Relaxed structures from a DFT study of an O vacancy near the interface of amorphous La2O3 on amorphous SiO2

They can include metastable forms and reference structures, such as a clean host or a free molecule. Learned potentials proposed many of the starting structures, and made any amorphous part.

A reaction's end (HLa36O123Si35, charge +1), relaxed in r2SCAN:
195
Lattice="11 0 0 0 11 0 0 0 26.0342" pbc="T T T"
O 4.558 5.768 0.01
La 4.935 10.443 0.021
Si 1.369 3.883 0.07
O 5.734 8.092 0.258
O 0.949 8.198 0.337
La 1.36 0.846 0.449
O 7.429 10.83 0.562
La 8.738 2.968 0.745
O 9.992 0.426 0.798
O 2.751 3.34 0.809
O 0.135 3.299 0.947
La 10.344 6.442 0.88
O 3.051 10.43 1.071
La 2.819 7.048 1.361
O 6.076 3.251 1.534
O 8.79 4.991 2.156
La 7.288 8.988 2.435
O 5.418 10.569 2.422
O 0.912 6.106 2.58
O 9.578 8.368 2.608
O 8.62 2.031 2.839
La 6.482 5.3 2.768
O 1.332 0.893 2.93
O 4.127 5.752 2.921
La 10.088 0.021 3.265
La 2.769 3.852 3.261
La 6.379 1.542 3.4
O 2.703 8.306 3.389
La 3.196 10.604 3.432
O 6.454 7.472 3.981
O 4.038 2.206 4.127
La 9.721 3.936 4.136
La 0.264 7.612 4.222
O 7.943 10.303 4.33
O 6.972 3.979 4.531
O 1.062 3.703 4.819
La 4.067 7.171 4.94
O 10.195 1.691 4.999
O 0.324 9.87 5.016
O 3.638 4.97 5.639
O 10.045 5.792 5.611
La 1.34 1.527 5.666
O 6.253 1.316 5.796
La 7.514 8.482 6.031
O 3.066 10.695 5.976
O 1.852 7.396 6.141
La 5.338 3.462 6.163
La 8.509 0.991 6.364
La 1.482 5.123 6.738
O 5.366 8.159 6.747
La 1.423 9.467 7.126
La 5.002 10.711 7.431
O 7.462 10.31 7.54
O 8.776 3.019 7.604
O 1.607 2.754 7.658
La 8.837 5.554 7.759
O 10.632 0.237 7.856
O 8.853 7.871 7.88
O 6.274 4.909 8.018
O 5.034 2.028 8.288
O 10.943 5.153 8.571
O 3.076 9.821 8.746
O 2.929 5.379 8.923
La 4.947 6.683 8.917
La 10.642 2.574 9.084
La 9.22 9.837 9.207
La 7.066 2.916 9.276
La 3.196 2.947 9.392
H 4.505 9.283 9.448
O 5.48 9.112 9.557
O 8.863 1.338 10.094
O 8.492 4.597 10.108
La 1.075 5.924 10.412
O 0.151 8.898 10.574
O 1.083 3.666 10.727
O 2.442 1.287 10.901
La 2.342 9.977 10.936
O 6.034 6.563 11.125
O 8.37 9.811 11.478
O 6.465 2.398 11.572
O 4.103 3.812 11.57
La 6.22 8.829 11.775
La 7.991 5.358 12.12
La 8.458 1.137 12.291
Si 5.336 3.164 12.43
O 4.703 10.577 12.361
La 1.92 2.659 12.626
O 10.587 6.291 12.623
La 10.162 8.784 12.729
La 4.237 6.045 12.878
O 10.999 1.447 13.065
O 1.896 5.143 13.136
O 8.804 3.373 13.245
O 5.974 4.43 13.205
O 1.4 9.707 13.189
O 4.549 2.088 13.407
O 8.088 7.591 13.376
Si 4.657 0.468 13.681
Si 0.519 5.679 13.807
O 5.608 7.661 13.973
O 9.465 10.706 14.082
O 3.269 0.21 14.487
Si 10.57 0.801 14.505
O 6.039 0.277 14.561
O 10.747 4.495 14.628
Si 7.076 7.731 14.647
Si 1.982 10.213 14.595
Si 9.429 3.516 14.719
O 0.892 6.865 14.908
O 0.829 0.132 15.316
O 9.911 2.078 15.32
O 3.458 6.342 15.424
O 2.474 8.909 15.435
O 7.319 9.147 15.407
O 8.27 4.133 15.688
O 7.408 6.602 15.759
Si 2.173 7.366 15.767
Si 6.654 10.527 15.882
O 5.62 4.773 16.175
Si 7.217 5.141 16.393
O 7.759 0.434 16.645
Si 4.202 5.413 16.602
O 5.421 10.253 16.892
O 3.095 4.288 16.963
O 2.035 7.299 17.381
O 0.945 2.892 17.736
O 4.449 6.416 17.847
Si 8.254 1.149 18.007
O 7.566 5.152 17.985
O 9.863 1.331 18.097
O 7.532 2.588 18.179
Si 2.36 3.523 18.189
Si 3.299 7.426 18.412
Si 5.159 9.874 18.437
O 3.875 8.912 18.51
O 3.384 2.362 18.638
Si 10.726 2.539 18.753
O 9.729 3.814 18.928
Si 8.108 3.927 18.898
O 6.491 9.143 19.052
O 4.82 0.221 19.27
O 7.836 0.323 19.32
O 1.958 4.528 19.405
Si 3.75 1.298 19.796
O 2.853 6.937 19.858
Si 7.584 9.898 19.995
O 0.349 2.155 20.208
O 9.028 9.19 20.237
O 2.418 0.522 20.283
O 7.572 4.047 20.417
Si 2.511 5.524 20.549
O 4.39 2.16 21.017
Si 1.082 0.995 21.083
O 3.863 4.824 21.089
O 0.324 8.19 21.209
O 0.027 10.787 21.167
Si 10.245 9.39 21.316
O 6.824 10.131 21.399
O 1.493 5.916 21.759
Si 4.385 3.527 21.876
Si 7.433 3.798 21.999
Si 1.335 7.472 22.258
O 2.861 8.083 22.255
O 5.862 3.833 22.425
O 1.605 1.54 22.52
O 8.009 2.343 22.465
O 8.145 4.982 22.817
O 9.546 9.386 22.764
Si 6.309 10.071 22.893
O 4.757 9.672 23.113
O 3.461 3.341 23.199
Si 3.876 8.346 23.463
O 6.39 0.527 23.598
Si 2.433 2.178 23.763
O 4.916 7.168 23.825
O 0.82 7.759 23.764
O 7.172 9.005 23.75
Si 7.579 1.627 23.866
O 8.995 7.105 24.041
Si 8.755 8.681 23.953
Si 8.321 5.643 24.28
O 8.831 0.831 24.541
O 1.334 2.951 24.702
O 0.975 10.334 24.737
O 3.366 1.315 24.769
O 3.048 8.645 24.841
O 7.024 2.688 24.921
Si 1.342 8.817 24.944
O 6.876 5.912 25.015
O 9.244 4.861 25.302
Si 5.543 6.813 25.308
O 9.193 9.288 25.387
La 4.891 3.495 25.656
O 1.384 5.461 25.919
Si 8.864 10.825 25.862

A reaction's end (HLa36O123Si35, charge +1), relaxed in r2SCAN:
195
Lattice="11 0 0 0 11 0 0 0 26.0342" pbc="T T T"
Si 1.299 3.899 0.158
O 5.733 8.09 0.242
O 0.912 8.225 0.311
La 1.348 0.822 0.452
O 7.414 10.859 0.522
La 8.673 2.968 0.737
O 9.966 0.467 0.79
La 10.262 6.506 0.813
O 2.71 3.414 0.866
O 3.064 10.405 1.02
O 0.082 3.315 1.069
La 2.748 7.011 1.334
O 5.902 3.3 1.621
O 8.769 5.04 2.065
La 7.269 9.053 2.388
O 5.43 10.599 2.399
O 0.742 6.066 2.568
O 9.551 8.492 2.659
O 8.637 2.098 2.848
La 6.54 5.36 2.824
O 1.308 0.807 2.867
O 4.197 5.909 2.865
La 10.084 0.051 3.281
La 3.156 3.845 3.274
O 2.595 8.267 3.344
La 3.231 10.553 3.379
La 6.394 1.579 3.535
La 10.203 3.941 3.763
O 6.468 7.56 3.989
O 3.921 1.95 4.223
La 0.294 7.642 4.215
O 7.908 10.435 4.309
O 6.666 3.952 4.511
O 1.362 3.661 4.68
La 4.071 7.282 4.925
O 10.33 1.777 5.01
O 0.37 9.934 5.09
O 10.23 5.643 5.407
La 1.544 1.494 5.518
O 3.766 5.029 5.509
O 6.319 1.408 5.909
La 7.532 8.575 5.949
O 3.284 10.338 5.877
O 1.88 7.379 6.111
La 8.585 1.041 6.386
La 5.381 3.566 6.374
La 1.632 5.057 6.657
O 5.422 8.189 6.831
La 1.524 9.517 7.095
La 8.977 5.495 7.45
O 1.733 2.674 7.509
La 5.073 10.715 7.539
O 8.944 7.82 7.612
O 7.527 10.298 7.565
O 8.804 3.018 7.655
O 10.613 0.121 7.946
O 6.569 5.046 7.926
O 0.012 4.995 8.393
O 5.259 2.103 8.458
O 3.487 4.995 8.528
O 2.955 10.855 8.674
La 5.205 6.862 8.86
La 10.728 2.436 8.965
La 9.237 9.646 9.147
H 3.026 5.498 9.249
La 3.202 2.537 9.393
La 7.202 3.144 9.393
O 5.163 9.151 9.762
O 8.877 1.519 10.13
O 8.802 4.891 10.296
La 0.26 5.821 10.51
O 10.574 8.137 10.571
O 1.06 3.49 10.655
La 3.044 10.011 10.781
O 6.002 6.581 11.13
O 2.671 1.188 11.202
O 8.424 9.883 11.431
O 4.051 3.804 11.577
O 6.523 2.597 11.652
La 6.364 8.86 11.727
La 8.465 1.173 12.28
La 7.928 5.386 12.298
O 4.927 10.633 12.374
Si 5.288 3.228 12.473
La 1.851 2.673 12.641
La 4.129 6.06 12.734
La 10.16 8.737 12.726
O 10.369 6.188 12.868
O 1.557 9.616 12.931
O 10.929 1.398 13.031
O 1.778 5.159 13.121
O 8.82 3.387 13.328
O 5.815 4.527 13.29
O 8.031 7.69 13.396
O 4.582 2.113 13.454
Si 4.721 0.503 13.703
Si 0.45 5.611 13.932
O 5.538 7.671 13.892
O 9.398 10.655 14.073
O 3.304 0.14 14.396
Si 2.032 10.117 14.382
Si 10.541 0.716 14.463
O 6.06 0.329 14.638
Si 6.971 7.741 14.641
Si 9.448 3.442 14.804
O 10.804 4.375 14.78
O 0.853 6.815 14.984
O 0.84 10.968 15.132
O 2.521 8.817 15.244
O 9.924 1.974 15.345
O 3.446 6.262 15.4
O 7.164 9.098 15.511
O 7.335 6.519 15.65
Si 2.193 7.327 15.733
O 8.283 4.072 15.765
Si 6.616 10.541 15.953
O 5.603 4.69 16.221
Si 7.193 5.098 16.393
Si 4.189 5.363 16.601
O 7.768 0.386 16.719
O 3.072 4.257 16.994
O 5.359 10.377 16.959
O 2.062 7.356 17.343
O 0.905 2.885 17.776
O 4.442 6.405 17.818
O 7.546 5.179 17.985
Si 8.225 1.16 18.06
O 9.832 1.341 18.162
O 7.502 2.603 18.191
Si 2.33 3.501 18.218
Si 3.309 7.429 18.391
O 3.885 8.909 18.529
Si 5.132 9.912 18.484
O 3.339 2.331 18.681
Si 10.688 2.558 18.805
Si 8.066 3.951 18.909
O 9.687 3.833 18.97
O 6.492 9.179 19.034
O 4.771 0.205 19.391
O 7.788 0.376 19.397
O 1.934 4.516 19.425
O 2.832 6.933 19.825
Si 3.691 1.294 19.868
Si 7.574 9.913 20.002
O 9.03 9.222 20.207
O 0.306 2.189 20.264
O 2.353 0.529 20.357
O 7.493 4.075 20.418
Si 2.485 5.537 20.542
Si 1.023 1.029 21.149
O 4.308 2.181 21.083
O 3.837 4.856 21.106
O 0.33 8.239 21.181
Si 10.219 9.406 21.317
O 10.956 10.832 21.25
O 6.814 10.06 21.414
O 1.457 5.943 21.737
Si 4.32 3.561 21.919
Si 7.369 3.839 22.002
Si 1.32 7.499 22.233
O 2.853 8.092 22.232
O 7.975 2.402 22.482
O 5.805 3.845 22.463
O 1.543 1.594 22.578
O 9.489 9.311 22.746
O 8.071 5.046 22.8
Si 6.284 10.079 22.899
O 4.726 9.703 23.119
O 3.375 3.418 23.235
Si 3.864 8.355 23.444
O 6.366 0.554 23.559
O 0.793 7.774 23.737
Si 2.374 2.236 23.814
O 4.937 7.202 23.785
O 7.136 9.046 23.807
Si 7.544 1.652 23.863
Si 8.712 8.684 23.98
O 8.921 7.109 24.153
Si 8.254 5.627 24.295
O 8.811 0.859 24.515
O 0.977 10.347 24.704
O 3.343 1.382 24.795
O 1.267 2.953 24.793
O 3.026 8.622 24.821
O 6.963 2.67 24.95
Si 1.327 8.827 24.917
O 6.804 5.853 25.043
O 9.202 4.815 25.266
Si 5.498 6.821 25.29
O 9.202 9.322 25.384
La 4.843 3.534 25.672
Si 8.856 10.859 25.841
O 1.271 5.467 25.934
O 4.438 5.808 25.957
La 4.94 10.467 26.021

A reaction's end (HLa36O123Si35, charge +1), relaxed in r2SCAN:
195
Lattice="11 0 0 0 11 0 0 0 26.0342" pbc="T T T"
O 4.53 5.792 0.013
La 4.914 10.466 0.001
Si 1.349 3.891 0.078
O 5.726 8.107 0.265
O 0.914 8.206 0.317
La 1.335 0.844 0.443
O 7.41 10.839 0.547
O 9.965 0.452 0.81
La 8.714 2.977 0.773
O 2.732 3.354 0.819
O 0.114 3.295 0.946
La 10.317 6.453 0.891
O 3.027 10.408 1.04
La 2.787 7.082 1.355
O 6.032 3.289 1.562
O 8.77 4.996 2.167
La 7.255 9.029 2.43
O 5.393 10.612 2.397
O 0.875 6.122 2.588
O 9.536 8.389 2.622
La 6.459 5.351 2.778
O 1.282 0.857 2.901
O 8.575 2.037 2.877
O 4.108 5.809 2.924
La 10.06 0.032 3.28
La 2.763 3.915 3.253
La 6.316 1.588 3.416
O 2.632 8.316 3.38
La 3.18 10.599 3.405
O 6.39 7.526 3.997
La 9.718 3.946 4.148
O 3.898 2.191 4.164
La 0.226 7.623 4.246
O 7.889 10.322 4.341
O 6.907 4.019 4.526
O 1.058 3.733 4.797
O 10.214 1.71 5.023
La 3.995 7.226 4.957
O 0.272 9.883 5.05
La 1.403 1.558 5.586
O 3.616 5.016 5.633
O 10.024 5.787 5.614
O 6.212 1.373 5.78
O 3.101 10.561 5.883
La 7.407 8.503 6.018
La 5.322 3.524 6.206
O 1.81 7.415 6.168
La 8.447 1.006 6.321
La 1.475 5.12 6.754
O 5.265 8.181 6.833
La 1.39 9.545 7.122
La 4.915 10.706 7.495
O 1.582 2.714 7.609
O 8.706 3.016 7.586
O 7.386 10.336 7.556
La 8.802 5.556 7.758
O 8.72 7.869 7.822
O 10.511 0.197 7.878
O 6.286 4.971 7.994
O 5.051 2.072 8.3
O 10.912 5.039 8.552
O 2.847 10.562 8.68
O 2.909 5.277 8.939
La 4.866 6.753 8.922
La 10.585 2.509 9.008
La 9.102 9.829 9.117
La 7.029 2.968 9.296
La 3.153 2.844 9.397
O 5.174 9.119 9.788
O 8.769 1.33 10.086
O 8.507 4.638 10.121
H 0.88 8.42 10.291
La 1.011 5.756 10.41
O 10.896 8.335 10.371
O 1.071 3.459 10.708
La 3.2 10.095 10.826
O 2.813 1.308 11.147
O 5.976 6.525 11.11
O 8.547 9.764 11.465
O 6.536 2.564 11.618
O 4.109 3.855 11.619
La 6.412 8.761 11.668
La 8.009 5.299 12.148
La 8.434 1.105 12.28
O 5.226 10.732 12.336
Si 5.355 3.244 12.477
La 1.942 2.603 12.687
O 10.561 6.217 12.659
La 4.237 6.072 12.822
La 10.233 8.721 12.752
O 1.548 9.683 12.924
O 10.926 1.421 12.951
O 1.891 5.102 13.099
O 8.812 3.335 13.274
O 5.951 4.519 13.28
O 8.154 7.593 13.385
O 4.658 2.139 13.482
Si 4.887 0.53 13.68
Si 0.528 5.615 13.813
O 5.65 7.695 13.889
O 9.546 10.611 14.087
O 3.457 0.064 14.279
Si 10.625 0.758 14.412
Si 2.104 10.16 14.35
O 10.796 4.42 14.65
Si 7.093 7.729 14.621
O 6.184 0.392 14.672
Si 9.466 3.454 14.736
O 0.915 6.815 14.893
O 1.002 0.148 15.075
O 2.508 8.855 15.245
O 9.975 2.002 15.291
O 3.499 6.308 15.392
O 7.316 9.124 15.426
O 8.32 4.089 15.716
O 7.395 6.557 15.702
Si 2.216 7.346 15.704
Si 6.723 10.523 15.942
O 5.647 4.723 16.2
Si 7.245 5.109 16.381
Si 4.232 5.388 16.589
O 7.85 0.349 16.754
O 5.443 10.283 16.902
O 3.108 4.279 16.951
O 2.085 7.36 17.317
O 0.961 2.886 17.743
O 4.466 6.411 17.82
O 7.599 5.154 17.973
Si 8.296 1.141 18.084
O 9.903 1.326 18.163
O 7.573 2.586 18.191
Si 2.38 3.517 18.183
Si 3.327 7.437 18.378
Si 5.187 9.892 18.444
O 3.918 8.913 18.51
O 3.401 2.354 18.634
Si 10.757 2.555 18.785
O 9.758 3.829 18.944
Si 8.135 3.938 18.901
O 6.538 9.177 19.03
O 4.836 0.224 19.296
O 7.855 0.373 19.427
O 1.978 4.529 19.39
Si 3.758 1.301 19.807
O 2.848 6.944 19.813
Si 7.602 9.909 20.02
O 0.386 2.187 20.241
O 9.049 9.204 20.238
O 2.426 0.524 20.293
O 7.59 4.068 20.419
Si 2.52 5.538 20.527
O 4.384 2.179 21.023
Si 1.098 1.006 21.103
O 3.87 4.848 21.085
O 0.348 8.219 21.193
O 0.026 10.813 21.193
Si 10.258 9.405 21.324
O 6.808 10.066 21.412
O 1.496 5.932 21.729
Si 4.385 3.55 21.877
Si 7.437 3.825 22.001
Si 1.346 7.484 22.239
O 2.878 8.083 22.243
O 5.864 3.854 22.418
O 1.628 1.542 22.538
O 8.014 2.376 22.481
O 8.134 5.016 22.824
O 9.543 9.368 22.764
Si 6.308 10.069 22.91
O 4.753 9.684 23.148
O 3.463 3.367 23.202
Si 3.876 8.346 23.467
O 6.394 0.543 23.573
O 0.819 7.762 23.741
Si 2.443 2.2 23.775
O 4.923 7.176 23.827
O 7.174 9.021 23.783
Si 7.573 1.646 23.871
Si 8.757 8.689 23.972
O 8.987 7.114 24.094
Si 8.306 5.648 24.301
O 8.826 0.848 24.54
O 1.333 2.966 24.704
O 0.972 10.34 24.716
O 3.377 1.343 24.783
O 3.032 8.633 24.837
O 7.002 2.686 24.938
Si 1.327 8.82 24.927
O 6.859 5.909 25.038
O 9.224 4.851 25.313
Si 5.531 6.826 25.32
O 9.205 9.313 25.393
La 4.874 3.52 25.669
O 1.356 5.469 25.933
Si 8.851 10.844 25.862

A reaction's end (HLa36O123Si35, charge +1), relaxed in r2SCAN:
195
Lattice="11 0 0 0 11 0 0 0 26.0342" pbc="T T T"
O 4.54 5.786 0.022
La 4.899 10.459 0.025
Si 1.346 3.891 0.07
O 5.731 8.103 0.267
O 0.922 8.198 0.327
La 1.329 0.855 0.457
O 7.404 10.839 0.565
O 9.964 0.444 0.807
La 8.698 2.981 0.752
O 2.725 3.355 0.821
O 0.106 3.301 0.933
La 10.31 6.444 0.868
O 3.014 10.43 1.069
La 2.785 7.048 1.365
O 6.067 3.273 1.546
O 8.754 5.002 2.158
La 7.242 8.999 2.436
O 5.385 10.583 2.42
O 0.869 6.108 2.578
O 9.523 8.371 2.603
O 8.586 2.043 2.847
La 6.45 5.316 2.794
O 1.295 0.917 2.941
O 4.09 5.759 2.939
La 10.039 0.046 3.275
La 2.732 3.852 3.271
La 6.339 1.547 3.426
O 2.654 8.301 3.386
La 3.156 10.604 3.441
O 6.387 7.508 4.02
O 4.027 2.234 4.128
La 9.679 3.925 4.142
La 0.205 7.61 4.205
O 7.89 10.319 4.348
O 6.95 4.009 4.556
O 1.023 3.684 4.826
O 10.134 1.693 5.034
La 3.996 7.181 4.954
O 0.283 9.884 4.983
O 10.041 5.773 5.613
La 1.288 1.527 5.687
O 3.587 4.98 5.655
O 6.215 1.345 5.811
O 3.049 10.644 5.915
La 7.398 8.547 6.042
O 1.8 7.394 6.129
La 5.302 3.473 6.18
La 8.434 0.999 6.411
La 1.418 5.133 6.729
O 5.25 8.187 6.857
La 1.326 9.492 7.072
O 8.696 3.056 7.606
O 7.377 10.313 7.642
La 4.863 10.665 7.575
O 1.569 2.779 7.663
La 8.777 5.567 7.727
O 10.553 0.248 7.806
O 8.804 7.888 7.779
O 6.238 4.978 8.028
O 4.999 2.064 8.326
O 10.877 5.136 8.566
O 2.775 10.263 8.649
La 4.873 6.778 8.931
O 2.864 5.484 8.961
La 10.588 2.62 9.069
La 9.257 9.783 9.144
La 7.012 2.97 9.298
La 3.154 2.994 9.401
O 5.047 9.081 9.837
O 8.831 1.38 10.079
O 8.465 4.657 10.131
La 0.979 5.997 10.394
O 0.033 8.438 10.456
O 1.066 3.624 10.715
La 2.919 10.016 10.846
O 2.662 1.301 10.985
H 3.076 7.352 11.146
O 5.957 6.565 11.157
O 8.472 9.804 11.392
O 6.501 2.451 11.61
O 4.131 3.838 11.588
La 6.348 8.845 11.676
La 8.013 5.339 12.159
La 8.476 1.123 12.26
O 4.899 10.606 12.392
Si 5.349 3.184 12.461
La 1.92 2.648 12.617
La 10.273 8.733 12.617
O 10.588 6.228 12.665
La 4.282 6.06 12.845
O 10.995 1.396 12.981
O 1.59 9.659 13.01
O 1.936 5.14 13.114
O 8.844 3.357 13.24
O 5.963 4.452 13.263
O 8.146 7.621 13.329
O 4.586 2.099 13.441
Si 4.757 0.49 13.716
Si 0.557 5.622 13.818
O 5.656 7.703 13.899
O 9.491 10.638 14.013
Si 10.599 0.729 14.421
O 3.361 0.145 14.463
Si 2.071 10.148 14.462
O 6.128 0.333 14.607
O 10.833 4.4 14.626
Si 7.12 7.745 14.592
Si 9.486 3.456 14.711
O 0.931 6.799 14.923
O 0.888 0.042 15.167
O 9.957 1.996 15.272
O 2.527 8.839 15.322
O 3.522 6.3 15.411
O 7.339 9.129 15.415
O 8.342 4.096 15.689
O 7.438 6.557 15.654
Si 2.228 7.32 15.741
Si 6.712 10.522 15.904
O 5.676 4.738 16.185
Si 7.276 5.121 16.359
Si 4.258 5.38 16.604
O 7.826 0.394 16.691
O 5.453 10.272 16.89
O 3.142 4.263 16.96
O 2.095 7.301 17.353
O 0.976 2.88 17.73
O 4.494 6.393 17.844
Si 8.291 1.151 18.038
O 7.631 5.168 17.951
O 9.9 1.328 18.127
O 7.577 2.599 18.168
Si 2.387 3.518 18.186
Si 3.348 7.414 18.398
Si 5.19 9.881 18.431
O 3.922 8.899 18.492
O 3.401 2.36 18.662
Si 10.764 2.544 18.763
O 9.772 3.824 18.927
Si 8.151 3.944 18.882
O 6.533 9.163 19.034
O 4.833 0.214 19.278
O 7.848 0.361 19.367
O 1.967 4.546 19.375
Si 3.763 1.286 19.811
O 2.888 6.937 19.844
Si 7.6 9.916 20.005
O 0.391 2.171 20.219
O 9.046 9.212 20.236
O 2.43 0.506 20.293
O 7.606 4.068 20.4
Si 2.516 5.529 20.534
O 4.397 2.144 21.038
Si 1.102 0.999 21.095
O 3.848 4.806 21.086
O 0.338 8.213 21.2
O 0.028 10.81 21.192
Si 10.254 9.406 21.324
O 6.815 10.105 21.399
O 1.493 5.932 21.734
Si 4.392 3.522 21.879
Si 7.446 3.822 21.982
Si 1.34 7.484 22.248
O 2.867 8.089 22.251
O 5.873 3.854 22.392
O 1.633 1.543 22.529
O 8.018 2.372 22.468
O 8.14 5.016 22.806
O 9.543 9.378 22.765
Si 6.303 10.08 22.896
O 4.75 9.686 23.125
O 3.488 3.339 23.217
Si 3.871 8.357 23.468
O 6.385 0.548 23.572
Si 2.446 2.184 23.778
O 4.91 7.181 23.834
O 0.818 7.765 23.752
O 7.166 9.023 23.762
Si 7.566 1.65 23.86
Si 8.748 8.694 23.964
O 8.982 7.118 24.077
Si 8.302 5.651 24.282
O 8.81 0.852 24.549
O 1.338 2.961 24.699
O 0.962 10.342 24.735
O 3.366 1.321 24.794
O 3.034 8.654 24.842
O 6.995 2.702 24.915
Si 1.327 8.823 24.94
O 6.856 5.911 25.017
O 9.222 4.857 25.296
Si 5.532 6.824 25.319
O 9.185 9.312 25.391
La 4.874 3.512 25.68
O 1.357 5.468 25.917
Si 8.839 10.842 25.868

A reaction's end (HLa36O123Si35, charge +1), relaxed in r2SCAN:
195
Lattice="11 0 0 0 11 0 0 0 26.0342" pbc="T T T"
Si 1.36 3.905 0.035
O 4.608 5.756 0.025
La 4.904 10.454 0.047
O 5.757 8.095 0.256
O 0.94 8.209 0.382
La 1.349 0.89 0.455
O 7.426 10.847 0.568
La 8.719 2.979 0.718
O 9.991 0.436 0.793
O 2.738 3.369 0.785
O 0.125 3.329 0.913
La 10.325 6.43 0.863
O 3.027 10.494 1.086
La 2.809 6.983 1.338
O 6.111 3.224 1.497
O 8.76 4.992 2.127
La 7.273 8.954 2.365
O 5.397 10.533 2.422
O 0.892 6.058 2.563
O 9.541 8.322 2.575
O 8.636 2.042 2.804
La 6.457 5.257 2.757
O 1.348 0.995 2.938
O 4.091 5.691 2.906
La 10.077 0.05 3.261
La 2.712 3.768 3.256
O 2.694 8.285 3.335
La 6.399 1.485 3.393
La 3.139 10.615 3.462
O 6.418 7.469 3.95
O 4.14 2.249 4.071
La 9.691 3.908 4.117
La 0.246 7.599 4.163
O 7.928 10.317 4.278
O 7.019 3.969 4.525
O 1.036 3.636 4.855
La 4.031 7.145 4.864
O 0.384 9.877 4.896
O 10.116 1.666 5.015
O 3.623 4.958 5.635
O 10.069 5.768 5.58
O 6.239 1.297 5.798
La 1.231 1.504 5.8
La 7.45 8.583 5.938
O 3.027 10.746 5.965
La 5.329 3.441 6.109
O 1.849 7.377 6.062
La 8.464 1.034 6.442
La 1.456 5.132 6.7
O 5.265 8.246 6.732
La 1.349 9.434 7.057
La 4.916 10.681 7.542
O 8.751 3.109 7.56
O 8.901 7.931 7.637
O 7.397 10.296 7.581
O 10.591 0.175 7.724
O 1.545 2.806 7.749
La 8.836 5.617 7.658
O 6.292 5.021 7.951
O 5.005 2.099 8.291
O 10.927 5.221 8.546
La 4.873 6.87 8.691
O 2.867 9.946 8.655
O 2.892 5.547 8.844
La 9.249 9.775 9.098
La 10.567 2.771 9.181
La 7.032 3.043 9.228
La 3.198 3.101 9.394
O 5.255 9.108 9.757
O 8.808 1.355 9.998
O 8.704 4.49 10.133
La 1.038 6.094 10.344
O 10.973 8.362 10.425
O 1.148 3.713 10.75
O 6.394 6.453 10.79
La 3.091 10.029 10.843
O 2.737 1.31 10.915
H 5.424 6.509 11.078
O 8.486 9.798 11.388
O 6.514 2.536 11.518
O 4.109 3.888 11.669
La 6.381 8.787 11.661
La 8.21 5.279 12.133
La 8.425 1.093 12.181
O 5.126 10.705 12.341
Si 5.405 3.248 12.434
La 1.972 2.6 12.599
La 10.299 8.738 12.593
O 10.716 6.225 12.663
O 10.935 1.496 12.893
O 1.605 9.723 12.938
O 6.052 4.527 13.194
La 4.164 5.923 13.216
O 8.782 3.305 13.269
O 8.222 7.57 13.33
O 4.717 2.143 13.454
O 1.919 4.976 13.451
Si 4.875 0.529 13.689
Si 0.519 5.621 13.943
O 5.728 7.575 13.882
O 9.54 10.666 13.97
O 3.441 0.137 14.335
Si 10.603 0.809 14.341
Si 2.09 10.225 14.382
Si 7.184 7.68 14.582
O 6.173 0.34 14.665
O 10.584 4.557 14.748
Si 9.376 3.45 14.756
O 0.966 0.219 15.04
O 0.876 6.859 15
O 9.965 2.021 15.268
O 2.425 8.951 15.34
O 7.352 9.089 15.38
O 3.455 6.459 15.55
O 8.162 3.969 15.717
O 7.517 6.518 15.673
Si 2.132 7.454 15.828
Si 6.724 10.463 15.925
O 5.583 4.865 16.197
Si 7.216 5.106 16.377
Si 4.186 5.487 16.702
O 7.827 0.303 16.758
O 5.444 10.174 16.881
O 3.072 4.364 17.017
O 2.024 7.463 17.441
O 0.946 2.922 17.755
O 7.565 5.127 17.968
O 4.423 6.47 17.955
Si 8.293 1.115 18.072
O 9.899 1.323 18.121
O 7.55 2.55 18.186
Si 2.349 3.562 18.227
Si 3.275 7.503 18.494
Si 5.192 9.899 18.451
O 3.392 2.407 18.641
O 3.895 8.967 18.621
Si 10.739 2.544 18.777
Si 8.104 3.906 18.893
O 9.726 3.805 18.95
O 6.536 9.182 19.049
O 4.873 0.288 19.223
O 7.896 0.353 19.432
O 1.936 4.548 19.453
Si 3.783 1.332 19.782
O 2.784 6.975 19.91
Si 7.605 9.904 20.04
O 0.378 2.154 20.222
O 2.461 0.534 20.266
O 9.038 9.176 20.274
O 7.546 4.042 20.402
Si 2.495 5.545 20.595
O 4.415 2.193 21.005
Si 1.121 0.984 21.076
O 3.87 4.859 21.094
O 0.074 10.767 21.15
O 0.313 8.169 21.259
Si 10.261 9.393 21.343
O 6.791 10.091 21.417
O 1.497 5.911 21.826
Si 4.396 3.555 21.874
Si 7.436 3.804 21.988
Si 1.326 7.47 22.315
O 2.846 8.097 22.301
O 8.008 2.344 22.447
O 5.869 3.86 22.43
O 1.639 1.518 22.516
O 8.166 4.991 22.784
O 9.554 9.438 22.788
Si 6.3 10.065 22.92
O 3.465 3.353 23.186
O 4.748 9.678 23.166
Si 3.866 8.349 23.506
O 6.391 0.533 23.593
Si 2.446 2.184 23.757
O 4.904 7.165 23.841
O 0.811 7.767 23.816
O 7.176 9.004 23.766
Si 7.581 1.632 23.851
O 9.018 7.12 24.004
Si 8.764 8.696 23.957
Si 8.343 5.657 24.246
O 8.827 0.835 24.537
O 1.333 2.959 24.675
O 3.379 1.337 24.772
O 0.982 10.344 24.762
O 7.028 2.705 24.89
O 3.045 8.64 24.892
O 6.905 5.936 24.984
Si 1.337 8.829 24.992
O 9.261 4.869 25.265
Si 5.568 6.814 25.309
O 9.185 9.291 25.401
La 4.896 3.48 25.65
O 1.379 5.48 25.87
Si 8.859 10.835 25.864
